Relaxed structures from a DFT study of H at the coincidence interface of Al(111) with Ti-terminated TiN(111)

They can include metastable forms and reference structures, such as a clean host or a free molecule. Learned potentials proposed many of the starting structures, and made any amorphous part.

A periodic cell (Al77HN36Ti48), relaxed in r2SCAN with the first 37 atoms held:
162
Lattice="9.8873 2.4465 0 -7.0623 7.3394 0 0 0 23.5013" pbc="T T T"
N 0.51 1.651 18.989
N 8.289 2.084 19.009
N -2.309 2.472 18.959
N 5.453 2.889 18.996
N 2.589 3.69 18.996
N -0.232 4.516 18.959
N -3.041 5.292 18.959
N 4.726 5.708 18.989
N -5.85 6.094 19.009
N 1.867 6.548 19.009
N -0.931 7.368 18.989
N -3.736 8.148 18.996
Ti -0.648 2.906 20.138
Ti -3.495 3.637 20.138
Ti -1.439 5.737 20.138
Ti 3.514 6.868 20.136
Ti -6.95 7.361 20.136
Ti 0.68 7.838 20.136
Ti 4.964 1.277 20.159
Ti 2.175 2.038 20.159
Ti 7.121 3.331 20.173
Ti 4.229 4.073 20.159
Ti 1.371 4.913 20.173
Ti -4.187 6.482 20.173
Al 6.525 2.104 22.445
Al 3.789 2.462 22.415
Al 0.879 2.618 22.442
Al 5.379 4.905 22.442
Al 2.732 5.011 22.445
Al -1.953 7.204 22.442
Al -4.951 7.612 22.445
Al -1.913 2.465 22.463
Al -0.424 4.862 22.463
Al -3.245 4.953 22.463
Al 9.144 2.446 22.593
Al 1.126 7.108 22.593
Al 3.923 7.619 22.593
Al -0.483 1.643 1.294
Al 5.167 1.627 1.284
Al 2.354 1.67 1.283
Al -1.876 4.091 1.285
Al 0.985 4.095 1.27
Al 3.802 4.081 1.286
Al 6.587 4.059 1.276
Al -0.451 6.522 1.292
Al 2.42 6.525 1.347
Al -6.137 6.584 1.347
Al -3.313 6.565 1.27
Al 5.196 6.554 1.296
Al 0.915 8.939 1.346
Al 0.944 0.842 3.606
Al -0.467 3.274 3.573
Al 2.359 3.267 3.593
Al 5.168 3.271 3.593
Al 7.982 3.278 3.591
Al -4.697 5.736 3.591
Al -1.886 5.734 3.572
Al 0.944 5.708 3.591
Al 3.778 5.711 3.605
Al 6.589 5.72 3.571
Al -3.295 8.179 3.595
Al -0.491 8.167 3.607
Al 2.351 8.169 3.616
Al -1.905 2.473 5.89
Al 0.925 2.465 5.899
Al 3.753 2.459 5.938
Al 6.555 2.466 5.907
Al 9.391 2.48 5.879
Al -3.301 4.911 5.893
Al -0.5 4.904 5.875
Al 2.348 4.893 5.886
Al 5.179 4.907 5.903
Al 0.914 7.343 5.877
Al -4.714 7.37 5.908
Al -1.908 7.356 5.919
Al 3.768 7.355 5.88
Al 2.379 6.522 8.111
Al -6.176 6.578 8.122
Al 0.889 8.938 8.124
Al -0.57 1.641 8.198
Al 2.285 1.673 8.247
Al 0.906 4.078 8.16
Al 3.813 4.12 8.203
Al 6.556 4.085 8.223
Al -0.464 6.481 8.19
Al -3.327 6.562 8.226
Al 5.19 6.604 8.187
Al 5.145 1.598 8.273
Al -1.91 4.094 8.253
Al 2.459 3.673 10.429
Al 0.525 1.599 10.639
Al -2.292 2.499 10.617
Al 5.45 2.959 10.621
Al -0.256 4.532 10.607
Al -3.025 5.276 10.623
Al 4.659 5.706 10.638
Al -0.886 7.434 10.64
Al -3.684 8.138 10.614
Al 8.315 2.115 10.668
Al -5.824 6.07 10.668
Al 1.85 6.567 10.674
H 2.614 3.693 12.161
Ti 4.97 1.262 12.85
Ti 2.147 2.048 12.848
Ti 0.034 0.024 12.868
Ti -0.674 2.879 12.859
Ti 7.085 3.294 12.859
Ti -3.513 3.694 12.858
Ti 4.27 4.105 12.864
Ti 1.425 4.926 12.861
Ti -1.384 5.742 12.854
Ti -4.207 6.554 12.856
Ti 3.551 6.952 12.873
Ti 0.732 7.78 12.869
N 1.677 0.421 14.035
N -1.147 1.247 14.022
N 6.617 1.663 14.027
N 3.792 2.469 14.037
N 0.969 3.282 14.03
N -1.858 4.104 14.014
N 5.915 4.512 14.032
N -4.684 4.916 14.022
N 3.079 5.323 14.038
N 0.255 6.15 14.032
N -2.562 6.961 14.021
N 2.379 8.178 14.03
Ti 3.323 0.835 15.241
Ti 0.496 1.651 15.241
Ti 8.269 2.064 15.243
Ti -2.326 2.468 15.236
Ti 5.445 2.877 15.244
Ti -0.216 4.512 15.239
Ti -3.038 5.321 15.236
Ti 4.734 5.732 15.243
Ti -5.86 6.134 15.242
Ti 1.904 6.553 15.246
Ti -0.919 7.367 15.238
Ti 2.613 3.693 15.253
N 0.03 0.018 16.51
N 4.969 1.249 16.51
N 2.147 2.054 16.511
N -0.677 2.874 16.498
N 7.09 3.287 16.506
N -3.509 3.687 16.499
N 4.257 4.096 16.512
N 1.43 4.915 16.507
N -1.391 5.733 16.498
N -4.211 6.539 16.506
N 3.55 6.948 16.51
N 0.729 7.775 16.51
Ti -1.146 1.237 17.78
Ti 6.621 1.662 17.777
Ti 3.79 2.464 17.779
Ti 0.968 3.276 17.775
Ti -1.861 4.095 17.764
Ti 5.904 4.502 17.774
Ti -4.693 4.905 17.78
Ti 3.069 5.317 17.778
Ti 0.258 6.143 17.779
Ti -2.565 6.953 17.774
Ti -5.383 7.754 17.776
Ti 2.378 8.173 17.784

A periodic cell (Al77HN36Ti48), relaxed in r2SCAN with the first 37 atoms held:
162
Lattice="9.8873 2.4465 0 -7.0623 7.3394 0 0 0 23.5013" pbc="T T T"
N 0.51 1.651 18.989
N 8.289 2.084 19.009
N -2.309 2.472 18.959
N 5.453 2.889 18.996
N 2.589 3.69 18.996
N -0.232 4.516 18.959
N -3.041 5.292 18.959
N 4.726 5.708 18.989
N -5.85 6.094 19.009
N 1.867 6.548 19.009
N -0.931 7.368 18.989
N -3.736 8.148 18.996
Ti -0.648 2.906 20.138
Ti -3.495 3.637 20.138
Ti -1.439 5.737 20.138
Ti 3.514 6.868 20.136
Ti -6.95 7.361 20.136
Ti 0.68 7.838 20.136
Ti 4.964 1.277 20.159
Ti 2.175 2.038 20.159
Ti 7.121 3.331 20.173
Ti 4.229 4.073 20.159
Ti 1.371 4.913 20.173
Ti -4.187 6.482 20.173
Al 6.525 2.104 22.445
Al 3.789 2.462 22.415
Al 0.879 2.618 22.442
Al 5.379 4.905 22.442
Al 2.732 5.011 22.445
Al -1.953 7.204 22.442
Al -4.951 7.612 22.445
Al -1.913 2.465 22.463
Al -0.424 4.862 22.463
Al -3.245 4.953 22.463
Al 9.144 2.446 22.593
Al 1.126 7.108 22.593
Al 3.923 7.619 22.593
Al -0.475 1.646 1.296
Al 5.176 1.632 1.288
Al 2.363 1.675 1.287
Al -1.868 4.094 1.288
Al 0.994 4.099 1.273
Al 3.81 4.086 1.29
Al 6.595 4.063 1.279
Al -0.441 6.525 1.295
Al 2.427 6.53 1.349
Al -3.303 6.57 1.275
Al 5.204 6.559 1.3
Al 0.924 8.945 1.349
Al -6.127 6.59 1.35
Al 0.96 0.851 3.613
Al -0.45 3.281 3.579
Al 2.376 3.276 3.604
Al 5.182 3.279 3.603
Al 7.998 3.286 3.597
Al -4.682 5.746 3.597
Al -1.869 5.739 3.578
Al 0.962 5.713 3.6
Al 3.791 5.719 3.612
Al 6.6 5.726 3.578
Al -3.279 8.189 3.604
Al -0.473 8.173 3.612
Al 2.368 8.178 3.62
Al -1.881 2.485 5.89
Al 0.952 2.479 5.921
Al 6.575 2.475 5.913
Al 9.414 2.492 5.886
Al -3.279 4.919 5.89
Al -0.471 4.913 5.888
Al 2.373 4.903 5.915
Al 5.188 4.916 5.921
Al -4.693 7.388 5.916
Al -1.882 7.37 5.918
Al 0.941 7.354 5.885
Al 3.789 7.368 5.888
Al 3.773 2.475 5.964
Al 2.414 6.544 8.129
Al -6.137 6.599 8.132
Al 0.916 8.959 8.13
Al -0.538 1.657 8.201
Al 0.952 4.093 8.207
Al 6.586 4.114 8.204
Al -0.424 6.495 8.198
Al -3.281 6.561 8.206
Al 5.219 6.617 8.195
Al 5.171 1.607 8.288
Al 2.32 1.697 8.29
Al -1.875 4.109 8.254
Al 3.825 4.12 8.285
Al 0.548 1.602 10.64
Al -2.264 2.504 10.615
Al 5.581 2.998 10.585
Al 2.432 3.755 10.584
Al -0.276 4.555 10.617
Al -3.036 5.254 10.619
Al 4.659 5.709 10.64
Al -0.897 7.443 10.641
Al -3.708 8.002 10.587
Al 8.336 2.116 10.677
Al 1.824 6.579 10.679
Al 4.045 8.498 10.678
H 3.788 2.476 11.711
Ti 4.95 1.278 12.827
Ti 2.174 2.064 12.827
Ti 4.243 4.074 12.827
Ti 0.037 0.026 12.875
Ti -0.671 2.878 12.86
Ti 7.085 3.292 12.864
Ti -3.518 3.685 12.859
Ti 1.431 4.916 12.864
Ti -1.394 5.748 12.859
Ti -4.211 6.548 12.863
Ti 3.547 6.945 12.874
Ti 0.722 7.784 12.875
N 1.681 0.429 14.027
N -1.145 1.248 14.023
N 6.611 1.664 14.026
N 0.972 3.281 14.02
N -1.861 4.101 14.011
N 5.901 4.504 14.02
N -4.689 4.908 14.023
N 3.077 5.316 14.026
N 0.253 6.146 14.024
N -2.567 6.964 14.021
N 2.377 8.178 14.028
N 3.789 2.469 14.088
Ti 3.317 0.827 15.245
Ti 0.502 1.654 15.239
Ti 8.272 2.063 15.243
Ti -2.323 2.47 15.235
Ti 5.448 2.88 15.244
Ti 2.604 3.699 15.244
Ti -0.218 4.513 15.236
Ti -3.04 5.315 15.236
Ti 4.728 5.723 15.238
Ti -5.865 6.129 15.243
Ti 1.901 6.553 15.243
Ti -0.923 7.368 15.239
N 0.03 0.017 16.509
N 4.968 1.248 16.511
N 2.145 2.055 16.512
N -0.679 2.874 16.497
N 7.09 3.287 16.506
N -3.511 3.685 16.497
N 4.256 4.096 16.511
N 1.429 4.914 16.505
N -1.392 5.733 16.497
N -4.212 6.537 16.506
N 3.549 6.946 16.509
N 0.728 7.774 16.509
Ti -1.147 1.237 17.778
Ti 6.621 1.661 17.778
Ti 3.789 2.464 17.774
Ti 0.966 3.275 17.776
Ti -1.861 4.094 17.764
Ti 5.903 4.503 17.776
Ti -4.693 4.905 17.778
Ti 3.069 5.317 17.778
Ti 0.258 6.141 17.778
Ti -2.564 6.952 17.776
Ti -5.385 7.753 17.778
Ti 2.377 8.172 17.784

A periodic cell (Al77HN36Ti48), relaxed in r2SCAN with the first 37 atoms held:
162
Lattice="9.8873 2.4465 0 -7.0623 7.3394 0 0 0 23.5013" pbc="T T T"
N 0.51 1.651 18.989
N 8.289 2.084 19.009
N -2.309 2.472 18.959
N 5.453 2.889 18.996
N 2.589 3.69 18.996
N -0.232 4.516 18.959
N -3.041 5.292 18.959
N 4.726 5.708 18.989
N -5.85 6.094 19.009
N 1.867 6.548 19.009
N -0.931 7.368 18.989
N -3.736 8.148 18.996
Ti -0.648 2.906 20.138
Ti -3.495 3.637 20.138
Ti -1.439 5.737 20.138
Ti 3.514 6.868 20.136
Ti -6.95 7.361 20.136
Ti 0.68 7.838 20.136
Ti 4.964 1.277 20.159
Ti 2.175 2.038 20.159
Ti 7.121 3.331 20.173
Ti 4.229 4.073 20.159
Ti 1.371 4.913 20.173
Ti -4.187 6.482 20.173
Al 6.525 2.104 22.445
Al 3.789 2.462 22.415
Al 0.879 2.618 22.442
Al 5.379 4.905 22.442
Al 2.732 5.011 22.445
Al -1.953 7.204 22.442
Al -4.951 7.612 22.445
Al -1.913 2.465 22.463
Al -0.424 4.862 22.463
Al -3.245 4.953 22.463
Al 9.144 2.446 22.593
Al 1.126 7.108 22.593
Al 3.923 7.619 22.593
Al -0.479 1.649 1.296
Al 5.17 1.634 1.288
Al 2.357 1.676 1.286
Al -1.873 4.097 1.289
Al 0.987 4.1 1.273
Al 3.804 4.088 1.29
Al 6.589 4.065 1.279
Al -0.447 6.528 1.294
Al -6.133 6.59 1.349
Al -3.308 6.571 1.274
Al 5.198 6.561 1.3
Al 0.918 8.945 1.348
Al 2.422 6.531 1.35
Al 0.95 0.856 3.611
Al -0.461 3.283 3.582
Al 2.364 3.279 3.604
Al 5.171 3.284 3.602
Al 7.988 3.29 3.593
Al -4.691 5.749 3.596
Al -1.878 5.741 3.581
Al 0.95 5.717 3.599
Al 3.78 5.721 3.614
Al 6.59 5.73 3.577
Al -3.289 8.192 3.603
Al -0.485 8.177 3.611
Al 2.357 8.179 3.617
Al -1.9 2.491 5.891
Al 0.938 2.486 5.924
Al 6.562 2.483 5.908
Al 9.399 2.493 5.874
Al -3.291 4.924 5.896
Al -0.484 4.912 5.896
Al 2.355 4.907 5.915
Al 5.177 4.921 5.923
Al -4.703 7.391 5.913
Al -1.895 7.369 5.92
Al 0.925 7.357 5.882
Al 3.779 7.373 5.887
Al 3.757 2.477 5.961
Al -6.159 6.614 8.12
Al 2.397 6.56 8.124
Al 0.896 8.961 8.12
Al -0.569 1.655 8.175
Al 0.951 4.093 8.233
Al 6.554 4.11 8.226
Al -0.44 6.492 8.198
Al -3.303 6.578 8.218
Al 5.199 6.631 8.204
Al 5.162 1.616 8.267
Al 2.295 1.693 8.293
Al -1.894 4.112 8.259
Al 3.8 4.133 8.267
Al 0.454 1.727 10.612
Al -2.307 2.513 10.623
Al 5.48 2.952 10.626
Al 2.533 3.668 10.623
Al -0.274 4.552 10.628
Al -3.028 5.288 10.622
Al 4.682 5.683 10.647
Al -0.86 7.439 10.649
Al -3.582 8.151 10.582
Al 4.042 8.396 10.622
Al 8.341 2.12 10.662
Al 1.835 6.536 10.679
H 1.664 0.419 11.726
Ti 0.058 0.029 12.847
Ti 2.142 2.032 12.832
Ti -4.226 6.566 12.836
Ti 4.969 1.258 12.854
Ti -0.679 2.878 12.867
Ti 7.092 3.291 12.862
Ti -3.516 3.699 12.863
Ti 4.248 4.092 12.853
Ti 1.433 4.906 12.864
Ti -1.394 5.745 12.864
Ti 3.55 6.951 12.872
Ti 0.738 7.785 12.873
N -1.145 1.245 14.021
N 6.621 1.661 14.028
N 3.789 2.466 14.027
N 0.968 3.277 14.024
N -1.864 4.105 14.018
N 5.904 4.507 14.019
N -4.689 4.917 14.022
N 3.077 5.315 14.029
N 0.26 6.143 14.021
N -2.567 6.962 14.021
N 2.383 8.179 14.027
N 1.678 0.427 14.089
Ti 3.331 0.838 15.245
Ti 0.491 1.658 15.244
Ti 8.273 2.064 15.242
Ti -2.332 2.469 15.237
Ti 5.444 2.879 15.239
Ti 2.611 3.687 15.24
Ti -0.215 4.515 15.239
Ti -3.042 5.324 15.237
Ti 4.73 5.722 15.239
Ti -5.864 6.124 15.247
Ti 1.901 6.544 15.243
Ti -0.913 7.365 15.24
N 0.029 0.017 16.512
N 4.97 1.248 16.51
N 2.147 2.055 16.512
N -0.679 2.874 16.499
N 7.09 3.286 16.505
N -3.511 3.686 16.498
N 4.256 4.095 16.509
N 1.431 4.913 16.505
N -1.391 5.733 16.498
N -4.212 6.538 16.507
N 3.55 6.946 16.51
N 0.73 7.773 16.509
Ti -1.147 1.236 17.781
Ti 6.619 1.661 17.775
Ti 3.79 2.465 17.779
Ti 0.968 3.277 17.776
Ti -1.86 4.093 17.762
Ti 5.904 4.502 17.774
Ti -4.692 4.903 17.781
Ti 3.069 5.318 17.776
Ti 0.257 6.143 17.78
Ti -2.565 6.952 17.775
Ti -5.383 7.753 17.773
Ti 2.376 8.172 17.784

A periodic cell (Al77HN36Ti48), relaxed in r2SCAN with the first 37 atoms held:
162
Lattice="9.8873 2.4465 0 -7.0623 7.3394 0 0 0 23.5013" pbc="T T T"
N 0.51 1.651 18.989
N 8.289 2.084 19.009
N -2.309 2.472 18.959
N 5.453 2.889 18.996
N 2.589 3.69 18.996
N -0.232 4.516 18.959
N -3.041 5.292 18.959
N 4.726 5.708 18.989
N -5.85 6.094 19.009
N 1.867 6.548 19.009
N -0.931 7.368 18.989
N -3.736 8.148 18.996
Ti -0.648 2.906 20.138
Ti -3.495 3.637 20.138
Ti -1.439 5.737 20.138
Ti 3.514 6.868 20.136
Ti -6.95 7.361 20.136
Ti 0.68 7.838 20.136
Ti 4.964 1.277 20.159
Ti 2.175 2.038 20.159
Ti 7.121 3.331 20.173
Ti 4.229 4.073 20.159
Ti 1.371 4.913 20.173
Ti -4.187 6.482 20.173
Al 6.525 2.104 22.445
Al 3.789 2.462 22.415
Al 0.879 2.618 22.442
Al 5.379 4.905 22.442
Al 2.732 5.011 22.445
Al -1.953 7.204 22.442
Al -4.951 7.612 22.445
Al -1.913 2.465 22.463
Al -0.424 4.862 22.463
Al -3.245 4.953 22.463
Al 9.144 2.446 22.593
Al 1.126 7.108 22.593
Al 3.923 7.619 22.593
Al -0.474 1.648 1.296
Al 5.176 1.633 1.288
Al 2.363 1.676 1.287
Al -1.867 4.096 1.289
Al 0.994 4.099 1.273
Al 3.811 4.087 1.29
Al 6.595 4.066 1.28
Al -0.442 6.526 1.296
Al 2.427 6.531 1.35
Al -6.126 6.591 1.35
Al -3.301 6.57 1.276
Al 5.205 6.561 1.301
Al 0.925 8.946 1.349
Al 0.962 0.855 3.612
Al -0.451 3.282 3.583
Al 2.376 3.277 3.604
Al 5.183 3.282 3.603
Al 7.998 3.288 3.596
Al -4.68 5.748 3.595
Al -1.867 5.739 3.582
Al 0.962 5.713 3.599
Al 3.792 5.718 3.614
Al 6.601 5.729 3.581
Al -3.278 8.191 3.604
Al -0.475 8.175 3.612
Al 2.368 8.18 3.617
Al -1.884 2.487 5.9
Al 0.951 2.487 5.927
Al 6.576 2.479 5.912
Al 9.413 2.498 5.878
Al -3.277 4.925 5.901
Al -0.469 4.912 5.898
Al 2.374 4.905 5.913
Al 5.194 4.917 5.926
Al -4.69 7.389 5.915
Al -1.884 7.367 5.924
Al 0.939 7.352 5.876
Al 3.796 7.371 5.88
Al 3.776 2.477 5.965
Al -6.15 6.603 8.115
Al 2.422 6.561 8.111
Al 0.924 8.948 8.111
Al -0.539 1.665 8.203
Al 0.977 4.105 8.235
Al 6.583 4.091 8.232
Al -0.427 6.493 8.199
Al -3.3 6.579 8.236
Al 5.225 6.619 8.198
Al 5.179 1.609 8.279
Al 2.317 1.694 8.283
Al -1.873 4.112 8.261
Al 3.823 4.129 8.277
Al 0.54 1.588 10.642
Al 8.244 2.226 10.628
Al -2.316 2.53 10.628
Al 5.439 2.97 10.631
Al 2.53 3.651 10.63
Al -0.271 4.496 10.631
Al -2.988 5.288 10.633
Al 4.651 5.723 10.643
Al -5.705 6.072 10.628
Al 1.775 6.448 10.63
Al -0.881 7.443 10.643
Al -3.666 8.137 10.632
H 2.376 8.179 11.726
Ti 3.529 6.971 12.848
Ti -7.04 7.337 12.849
Ti 0.754 7.787 12.849
Ti 4.976 1.259 12.856
Ti 2.144 2.052 12.856
Ti -0.68 2.868 12.866
Ti 7.082 3.292 12.865
Ti -3.522 3.698 12.865
Ti 4.247 4.106 12.855
Ti 1.432 4.913 12.865
Ti -1.381 5.745 12.865
Ti -4.21 6.55 12.864
N 1.675 0.424 14.028
N -1.151 1.241 14.023
N 6.619 1.661 14.027
N 3.789 2.469 14.027
N 0.966 3.276 14.025
N -1.861 4.101 14.014
N 5.899 4.512 14.025
N -4.692 4.917 14.023
N 3.075 5.323 14.028
N 0.262 6.145 14.023
N -2.559 6.961 14.026
N 2.377 8.178 14.092
Ti 3.323 0.839 15.241
Ti 0.496 1.646 15.24
Ti 8.26 2.07 15.248
Ti -2.33 2.471 15.238
Ti 5.434 2.879 15.241
Ti 2.611 3.687 15.241
Ti -0.217 4.506 15.239
Ti -3.035 5.319 15.239
Ti 4.724 5.731 15.24
Ti -5.853 6.135 15.248
Ti 1.9 6.539 15.248
Ti -0.914 7.367 15.241
N 0.029 0.018 16.512
N 4.968 1.249 16.51
N 2.146 2.054 16.51
N -0.68 2.873 16.498
N 7.087 3.287 16.507
N -3.512 3.686 16.498
N 4.254 4.096 16.51
N 1.43 4.912 16.506
N -1.391 5.732 16.498
N -4.211 6.539 16.507
N 3.549 6.947 16.512
N 0.728 7.773 16.512
Ti 1.679 0.415 17.779
Ti -1.145 1.238 17.782
Ti 6.619 1.661 17.779
Ti 3.79 2.464 17.778
Ti 0.968 3.276 17.773
Ti -1.861 4.094 17.764
Ti 5.904 4.501 17.773
Ti -4.693 4.903 17.781
Ti 3.07 5.315 17.779
Ti 0.255 6.142 17.781
Ti -2.567 6.952 17.773
Ti 2.377 8.172 17.779

A periodic cell (Al77HN36Ti48), relaxed in r2SCAN with the first 37 atoms held:
162
Lattice="9.8873 2.4465 0 -7.0623 7.3394 0 0 0 23.5013" pbc="T T T"
N 0.51 1.651 18.989
N 8.289 2.084 19.009
N -2.309 2.472 18.959
N 5.453 2.889 18.996
N 2.589 3.69 18.996
N -0.232 4.516 18.959
N -3.041 5.292 18.959
N 4.726 5.708 18.989
N -5.85 6.094 19.009
N 1.867 6.548 19.009
N -0.931 7.368 18.989
N -3.736 8.148 18.996
Ti -0.648 2.906 20.138
Ti -3.495 3.637 20.138
Ti -1.439 5.737 20.138
Ti 3.514 6.868 20.136
Ti -6.95 7.361 20.136
Ti 0.68 7.838 20.136
Ti 4.964 1.277 20.159
Ti 2.175 2.038 20.159
Ti 7.121 3.331 20.173
Ti 4.229 4.073 20.159
Ti 1.371 4.913 20.173
Ti -4.187 6.482 20.173
Al 6.525 2.104 22.445
Al 3.789 2.462 22.415
Al 0.879 2.618 22.442
Al 5.379 4.905 22.442
Al 2.732 5.011 22.445
Al -1.953 7.204 22.442
Al -4.951 7.612 22.445
Al -1.913 2.465 22.463
Al -0.424 4.862 22.463
Al -3.245 4.953 22.463
Al 9.144 2.446 22.593
Al 1.126 7.108 22.593
Al 3.923 7.619 22.593
Al -0.471 1.663 1.295
Al 2.365 1.693 1.285
Al 5.178 1.652 1.289
Al -1.863 4.112 1.288
Al 0.997 4.118 1.269
Al 3.813 4.106 1.29
Al 6.598 4.082 1.28
Al -0.44 6.543 1.295
Al -6.125 6.608 1.347
Al -3.299 6.587 1.275
Al 5.207 6.577 1.301
Al 2.429 6.55 1.35
Al 0.925 8.963 1.35
Al 0.965 0.882 3.612
Al -0.446 3.309 3.58
Al 2.379 3.307 3.602
Al 5.185 3.311 3.6
Al 8.004 3.314 3.595
Al 0.964 5.743 3.598
Al 3.793 5.749 3.614
Al -4.677 5.775 3.594
Al -1.864 5.765 3.581
Al 6.606 5.757 3.576
Al -3.276 8.218 3.601
Al -0.471 8.203 3.612
Al 2.372 8.208 3.619
Al -1.88 2.525 5.888
Al 0.959 2.526 5.926
Al 3.781 2.512 5.949
Al 6.581 2.518 5.906
Al 9.424 2.535 5.885
Al -0.463 4.95 5.897
Al 2.373 4.945 5.913
Al -3.275 4.962 5.897
Al 5.199 4.96 5.915
Al -4.686 7.427 5.917
Al -1.878 7.403 5.919
Al 0.944 7.395 5.88
Al 3.798 7.411 5.887
Al 2.42 6.611 8.121
Al -6.137 6.667 8.144
Al 0.927 9.014 8.115
Al -0.536 1.725 8.185
Al 6.581 4.147 8.22
Al -1.881 4.154 8.246
Al 3.836 4.183 8.234
Al -0.418 6.541 8.191
Al -3.284 6.624 8.229
Al 5.22 6.677 8.207
Al 2.337 1.747 8.275
Al 5.187 1.653 8.267
Al 0.985 4.147 8.25
Al 0.551 1.463 10.593
Al -2.264 2.493 10.613
Al 5.484 2.959 10.626
Al 2.63 3.685 10.583
Al -0.325 4.608 10.583
Al -3.047 5.283 10.624
Al 4.697 5.708 10.642
Al -0.909 7.435 10.648
Al -3.682 8.131 10.623
Al 8.297 2.076 10.683
Al 1.833 6.538 10.669
Al 4.051 8.471 10.671
H 0.945 3.27 11.746
Ti 2.127 2.073 12.827
Ti -0.656 2.876 12.842
Ti 1.423 4.882 12.843
Ti 0.03 0.016 12.872
Ti 4.963 1.258 12.854
Ti 7.088 3.291 12.864
Ti -3.509 3.687 12.861
Ti 4.247 4.094 12.851
Ti -1.39 5.735 12.864
Ti -4.214 6.551 12.861
Ti 3.542 6.939 12.872
Ti 0.729 7.765 12.874
N 1.675 0.426 14.027
N -1.147 1.241 14.021
N 6.616 1.656 14.025
N 3.785 2.466 14.026
N -1.857 4.096 14.014
N 5.906 4.504 14.022
N -4.688 4.909 14.019
N 3.075 5.311 14.028
N 0.257 6.133 14.024
N -2.568 6.959 14.022
N 2.376 8.169 14.031
N 0.967 3.276 14.091
Ti 3.315 0.836 15.239
Ti 0.493 1.638 15.245
Ti 8.264 2.055 15.243
Ti -2.324 2.464 15.236
Ti 5.444 2.873 15.239
Ti 2.621 3.691 15.245
Ti -0.222 4.513 15.243
Ti -3.044 5.318 15.237
Ti 4.733 5.726 15.239
Ti -5.862 6.124 15.242
Ti 1.901 6.54 15.243
Ti -0.922 7.366 15.24
N 0.029 0.013 16.51
N 4.967 1.247 16.509
N 2.146 2.052 16.512
N -0.68 2.871 16.5
N 7.088 3.283 16.505
N -3.511 3.684 16.497
N 4.256 4.093 16.51
N 1.43 4.911 16.507
N -1.393 5.731 16.499
N -4.213 6.537 16.505
N 3.549 6.944 16.509
N 0.728 7.77 16.51
Ti -1.147 1.236 17.781
Ti 6.62 1.661 17.777
Ti 3.79 2.462 17.779
Ti 0.968 3.274 17.771
Ti -1.862 4.093 17.765
Ti 5.902 4.5 17.773
Ti -4.693 4.903 17.779
Ti 3.068 5.317 17.779
Ti 0.257 6.143 17.781
Ti -2.565 6.951 17.773
Ti -5.383 7.751 17.779
Ti 2.377 8.172 17.782
